Relaxed structures: P42/ncm AuI(001) on P42/mnm TiO2(100)

3 cells of AuI(001) on 4 of TiO2(100), with [110] along [001]; the film is strained by +1.1% and −2.2% in the plane and +0.8% along its normal. The learned potential PET-MAD placed the film on the substrate, for up to three pairs of terminations. DFT then relaxed up to 6 Å on each side of the interface, with the rest of the substrate held and the rest of the film rigid, and the same atoms of each slab alone.

The interface (18 Au, 18 I, 64 O and 32 Ti atoms), relaxed in r2SCAN+rVV10:
132
Lattice="-5.9148 0 0 -2.9574 -9.175 0 0 0 53.76" pbc="T T F"
O -5.917 -7.46 7.246
O -2.959 -7.46 7.246
O -5.917 -2.873 7.246
O -2.959 -2.873 7.246
Ti -7.397 -6.964 8.221
Ti -4.44 -6.964 8.221
Ti -4.44 -2.377 8.221
Ti -1.482 -2.377 8.221
O -5.912 -5.762 9.003
O -2.955 -5.762 9.003
O -5.912 -1.175 9.003
O -2.955 -1.175 9.003
O -7.393 -8.17 9.589
O -4.435 -8.17 9.589
O -4.435 -3.583 9.589
O -1.478 -3.583 9.589
Ti -5.925 -4.62 10.463
Ti -2.967 -4.62 10.463
Ti -5.925 -0.033 10.463
Ti -2.967 -0.033 10.463
O -7.394 -5.435 11.357
O -4.437 -5.435 11.357
O -4.437 -0.848 11.357
O -1.479 -0.848 11.357
O -5.914 -7.725 11.871
O -2.957 -7.725 11.871
O -5.914 -3.138 11.871
O -2.957 -3.138 11.871
Ti -7.393 -6.881 12.776
Ti -4.436 -6.881 12.776
Ti -4.436 -2.294 12.776
Ti -1.479 -2.294 12.776
O -5.915 -5.983 13.674
O -2.957 -5.983 13.674
O -5.915 -1.396 13.674
O -2.957 -1.396 13.674
O -7.393 -8.277 14.172
O -4.436 -8.277 14.172
O -4.436 -3.689 14.172
O -1.479 -3.689 14.172
Ti -5.915 -4.588 15.07
Ti -2.957 -4.588 15.07
Ti -2.957 0 15.07
Ti 0 0 15.07
O -7.394 -5.485 15.968
O -4.436 -5.485 15.968
O -4.436 -0.898 15.968
O -1.479 -0.898 15.968
O -5.915 -7.779 16.465
O -2.957 -7.779 16.465
O -5.915 -3.192 16.465
O -2.957 -3.192 16.465
Ti -7.393 -6.881 17.363
Ti -4.436 -6.881 17.363
Ti -4.436 -2.294 17.363
Ti -1.479 -2.294 17.363
O -5.915 -5.983 18.261
O -2.957 -5.983 18.261
O -5.915 -1.396 18.261
O -2.957 -1.396 18.261
O -7.393 -8.277 18.759
O -4.436 -8.277 18.759
O -4.436 -3.689 18.759
O -1.479 -3.689 18.759
Ti -5.915 -4.588 19.657
Ti -2.957 -4.588 19.657
Ti -2.957 0 19.657
Ti 0 0 19.657
O -7.394 -5.444 20.557
O -4.436 -5.446 20.556
O -4.436 -0.857 20.558
O -1.479 -0.858 20.56
O -5.916 -7.74 21.076
O -2.956 -7.74 21.076
O -5.916 -3.154 21.082
O -2.956 -3.154 21.082
Ti -7.393 -6.907 21.969
Ti -4.435 -6.907 21.962
Ti -4.436 -2.321 21.972
Ti -1.478 -2.322 21.972
O -5.911 -5.872 22.829
O -2.962 -5.872 22.829
O -5.917 -1.286 22.836
O -2.955 -1.286 22.837
O -7.394 -8.06 23.424
O -4.436 -8.064 23.422
O -4.436 -3.481 23.422
O -1.479 -3.477 23.439
Ti -5.915 -4.673 24.209
Ti -2.958 -4.673 24.209
Ti -5.92 -0.074 24.206
Ti -2.953 -0.074 24.207
O -7.394 -5.216 25.161
O -4.436 -5.17 25.188
O -4.436 -0.588 25.168
O -1.479 -0.575 25.191
I -4.467 -7.109 28.039
I -1.513 -4.027 28.135
I -4.47 -1.009 28.19
Au -4.473 -8.606 30.214
Au -4.471 -5.606 30.216
Au -7.431 -8.626 30.296
Au -7.43 -5.582 30.258
Au -4.473 -2.536 30.315
Au -1.515 -2.511 30.276
I -7.434 -7.082 32.421
I -4.471 -4.122 32.401
I -1.514 -0.941 32.381
I -4.475 -7.105 35.151
I -1.518 -4.046 35.151
I -4.475 -0.988 35.151
Au -5.953 -7.094 37.325
Au -2.995 -7.094 37.324
Au -5.953 -4.036 37.324
Au -2.996 -4.036 37.325
Au -5.954 -0.977 37.325
Au -2.995 -0.978 37.324
I -7.433 -7.092 39.498
I -4.476 -4.034 39.498
I -1.518 -0.976 39.498
I -4.477 -7.095 42.237
I -1.52 -4.037 42.237
I -4.477 -0.979 42.237
Au -7.437 -8.62 44.39
Au -4.479 -8.626 44.391
Au -7.436 -5.568 44.391
Au -4.479 -5.562 44.39
Au -4.479 -2.509 44.391
Au -1.522 -2.504 44.39
I -7.441 -7.094 46.547
I -4.484 -4.036 46.547
I -1.527 -0.977 46.547

The strained slab of P42/ncm AuI(001) alone (18 Au and 18 I atoms), relaxed in r2SCAN+rVV10:
36
Lattice="-5.9148 0 0 -2.9574 -9.175 0 0 0 32" pbc="T T F"
I -4.482 -7.106 6.79
I -1.524 -4.048 6.79
I -4.483 -0.99 6.79
Au -7.437 -8.64 8.937
Au -4.479 -8.631 8.937
Au -7.437 -5.573 8.937
Au -4.479 -5.582 8.937
Au -4.479 -2.514 8.937
Au -1.522 -2.523 8.937
I -7.435 -7.106 11.072
I -4.478 -4.048 11.072
I -1.518 -0.99 11.072
I -4.471 -7.092 13.82
I -1.514 -4.034 13.82
I -4.471 -0.976 13.82
Au -5.95 -7.082 15.994
Au -2.992 -7.082 15.993
Au -5.949 -4.024 15.993
Au -2.992 -4.024 15.994
Au -5.95 -0.965 15.994
Au -2.992 -0.966 15.993
I -7.429 -7.08 18.167
I -4.472 -4.022 18.167
I -1.514 -0.964 18.167
I -4.474 -7.083 20.907
I -1.516 -4.025 20.907
I -4.474 -0.966 20.907
Au -7.433 -8.608 23.059
Au -4.475 -8.614 23.06
Au -7.433 -5.556 23.06
Au -4.476 -5.55 23.059
Au -4.475 -2.497 23.06
Au -1.518 -2.492 23.059
I -7.438 -7.082 25.217
I -4.481 -4.024 25.217
I -1.523 -0.965 25.217
